Relaxed point defects in Ag2SnSeS2 (Cmc21)

Each is one defect in a periodic cell, named by the atoms that it adds and removes. Nearby atoms may have rearranged, and its site needn't be the most stable one. Unless it was free, the lattice is the bulk crystal's, which may come from another functional.

One Ag vacancy (Ag23S24Se12Sn12), relaxed in r2SCAN+rVV10:
71
Lattice="12.2761 0 0 -6.1381 -10.7646 0 -12.2761 -21.5291 -13.6871" pbc="T T T"
Ag -10.154 -27.625 -13.674
Ag -3.969 -24.083 -13.625
S -10.354 -20.189 -11.508
Se -6.223 -27.467 -11.323
Se -12.241 -23.912 -11.319
Se -6.1 -20.318 -11.311
S -14.278 -27.524 -11.218
S -10.262 -27.431 -11.171
S -8.156 -23.809 -11.229
S -2.03 -20.253 -11.218
S -4.101 -23.893 -11.133
Sn 0.009 -19.194 -10.563
Sn -12.307 -26.38 -10.537
Sn -6.124 -22.786 -10.53
Ag -10.08 -22.364 -10.368
Ag -4.002 -26.288 -10.307
Ag -2.095 -22.58 -10.282
Ag -8.4 -19.167 -10.343
Ag -8.328 -26.087 -10.219
Ag -3.978 -18.99 -10.228
S -10.263 -22.812 -7.872
Se -6.128 -22.765 -7.898
Se 0.007 -19.176 -7.924
Se -6.182 -15.584 -7.904
S -2.005 -22.784 -7.77
S -8.151 -19.238 -7.829
S 2.019 -15.651 -7.784
S -4.11 -19.218 -7.735
S -2.01 -15.598 -7.735
Sn -6.14 -20.294 -7.101
Sn 0 -16.714 -7.098
Sn -6.125 -13.106 -7.118
Ag 2.164 -13.324 -6.857
Ag -10.127 -20.519 -6.849
Ag -2.108 -20.47 -6.783
Ag -8.302 -16.953 -6.805
Ag -4.023 -16.863 -6.849
Ag -2.16 -13.246 -6.8
Se -0.004 -16.712 -4.473
Se -6.072 -13.108 -4.487
Se -0.043 -9.526 -4.475
S 2.009 -13.078 -4.36
S -4.122 -9.455 -4.373
S -8.152 -16.686 -4.32
S -4.132 -16.67 -4.343
S -2.054 -13.024 -4.306
S 4.127 -9.493 -4.295
Sn -6.141 -15.58 -3.668
Sn -0.001 -11.997 -3.659
Sn 6.144 -8.412 -3.614
Ag -2.15 -15.381 -3.431
Ag 2.138 -15.392 -3.377
Ag 4.028 -11.86 -3.398
Ag 2.107 -8.235 -3.399
Ag -2.168 -8.212 -3.25
Ag -3.987 -11.706 -3.237
Se -0.036 -4.797 -1.05
Se 0.041 -12.012 -1.045
Se 6.376 -8.438 -1.022
S 4.117 -12.02 -0.896
S 2.029 -8.447 -0.904
S 4.136 -4.864 -0.931
S 8.174 -4.874 -0.886
S -4.172 -11.831 -0.777
S -2.129 -8.657 -0.817
Sn -0.008 -9.52 -0.261
Sn 6.144 -5.974 -0.26
Sn 0.031 -2.302 -0.264
Ag 4.149 -9.611 -0.066
Ag -2.153 -6.295 -0.054
Ag 3.903 -2.496 -0.087
